Relaxed point defects in Mo3Ti2Si3 (I4/m)

Each is one defect in a periodic cell, named by the atoms that it adds and removes. Nearby atoms may have rearranged, and its site needn't be the most stable one. Unless it was free, the lattice is the bulk crystal's, which may come from another functional.

One Ti vacancy (Mo18Si18Ti11), relaxed in r2SCAN:
47
Lattice="0 9.6997 0 -9.6997 0 0 4.8498 -4.8498 7.3957" pbc="T T T"
Mo -2.147 0.717 0
Si -6.453 1.628 0
Mo -8.959 2.118 0
Ti -4.115 2.736 0
Si -1.59 3.227 0
Ti -7.052 4.082 0
Ti -2.637 5.586 0
Si -8.039 6.474 0
Mo -0.764 7.55 0
Si -3.355 8.05 0
Mo -7.535 8.998 0
Mo -4.873 0.024 1.235
Si 0.001 -0.008 1.212
Mo 0.009 4.857 1.231
Si -4.879 4.959 1.226
Si -3.258 1.626 2.446
Ti 0.759 7.523 2.44
Si -6.426 8.079 2.449
Ti -2.204 -0.74 2.453
Ti -7.52 0.743 2.473
Ti -0.75 2.189 2.465
Mo -5.568 2.739 2.452
Si 1.617 3.245 2.476
Mo -2.718 4.126 2.47
Mo -7.008 5.577 2.473
Si -1.62 6.459 2.464
Mo -4.118 7.002 2.54
Mo -4.856 0.018 3.706
Si -0.011 -0.003 3.71
Si -4.861 4.847 3.686
Mo -0.006 4.868 3.69
Si 1.592 -3.224 4.949
Ti -5.599 -2.661 4.931
Mo -0.718 -2.111 4.943
Si -3.233 -1.605 4.919
Mo 2.132 -0.723 4.926
Mo -2.159 0.727 4.923
Si 3.23 1.609 4.932
Mo 0.732 2.152 4.856
Si -1.576 3.229 4.947
Ti 2.646 4.11 4.943
Ti -2.67 5.593 4.923
Ti -4.091 2.673 4.956
Mo -4.841 0.007 6.164
Si -0.029 0.109 6.17
Si -4.849 4.841 6.184
Mo -0.023 4.874 6.161

One Mo vacancy (Mo17Si18Ti12), relaxed in r2SCAN:
47
Lattice="0 9.6997 0 -9.6997 0 0 4.8498 -4.8498 7.3957" pbc="T T T"
Ti -7.009 4.094 0.003
Ti -2.691 5.606 0.003
Si -1.536 3.281 0.109
Si -8.164 6.419 0.109
Mo -4.85 0 1.233
Si 0 0 1.216
Si -4.85 4.85 1.25
Si -8.131 3.314 2.356
Si -1.569 6.386 2.356
Si -6.43 -1.586 2.488
Ti -2.181 -0.769 2.471
Ti -7.519 0.769 2.471
Si -3.27 1.586 2.488
Ti -0.756 2.159 2.462
Mo -5.589 2.705 2.485
Mo -2.745 4.09 2.481
Mo -6.954 5.609 2.481
Mo -4.111 6.995 2.485
Ti 0.756 7.541 2.462
Mo 0 4.85 3.539
Si 0 0 3.708
Si -4.85 4.85 3.689
Mo -4.85 0 3.787
Mo -0.734 -2.119 4.918
Mo 2.119 -0.734 4.943
Mo -2.119 0.734 4.943
Mo 0.734 2.119 4.918
Si -1.578 3.25 4.88
Ti 2.676 4.089 4.902
Ti -2.676 5.61 4.902
Si 1.578 6.45 4.88
Ti -5.61 -2.676 4.959
Si -3.25 -1.578 4.981
Si 3.25 1.578 4.981
Ti -4.089 2.676 4.959
Mo 0 4.85 6.074
Si 0 0 6.153
Si -4.85 4.85 6.172
Mo -4.85 0 6.322
Mo 2.705 -4.111 7.376
Si -1.586 -3.27 7.373
Mo -4.09 -2.745 7.38
Ti 0.769 -2.181 7.39
Ti -0.769 2.181 7.39
Mo 4.09 2.745 7.38
Si 1.586 3.27 7.373
Mo -2.705 4.111 7.376

One Si vacancy (Mo18Si17Ti12), relaxed in r2SCAN:
47
Lattice="0 9.6997 0 -9.6997 0 0 4.8498 -4.8498 7.3957" pbc="T T T"
Si -6.467 1.588 0.013
Si -1.588 3.233 0.013
Si -8.112 6.467 0.013
Si -3.233 8.112 0.013
Mo -4.85 0 1.238
Mo 0 4.85 1.238
Si -4.85 4.85 1.265
Ti -2.119 -0.722 2.414
Ti -7.581 0.722 2.414
Ti -0.722 2.119 2.414
Ti 0.722 7.581 2.414
Si -6.467 -1.604 2.461
Si -3.233 1.604 2.461
Mo -5.578 2.703 2.475
Si 1.604 3.233 2.461
Mo -2.703 4.122 2.475
Mo -6.996 5.578 2.475
Si -1.604 6.467 2.461
Mo -4.122 6.996 2.475
Mo -4.85 0 3.703
Si 0 0 3.699
Si -4.85 4.85 3.7
Mo 0 4.85 3.703
Ti -5.591 -2.688 4.936
Mo -0.728 -2.149 4.949
Si -3.234 -1.607 4.917
Mo 2.149 -0.728 4.949
Mo -2.149 0.728 4.949
Si -6.465 1.607 4.917
Mo 0.728 2.149 4.949
Ti -4.109 2.688 4.936
Si -1.607 3.234 4.917
Ti 2.688 4.109 4.936
Ti -2.688 5.591 4.936
Si 1.607 6.465 4.917
Si 0 0 6.136
Mo -4.85 0 6.164
Mo 0 4.85 6.164
Si -4.85 4.85 6.374
Mo 2.665 -4.095 7.393
Mo -4.095 -2.665 7.393
Ti 0.749 -2.181 7.394
Ti -2.181 -0.749 7.394
Ti 2.181 0.749 7.394
Ti -0.749 2.181 7.394
Mo 4.095 2.665 7.393
Mo -2.665 4.095 7.393
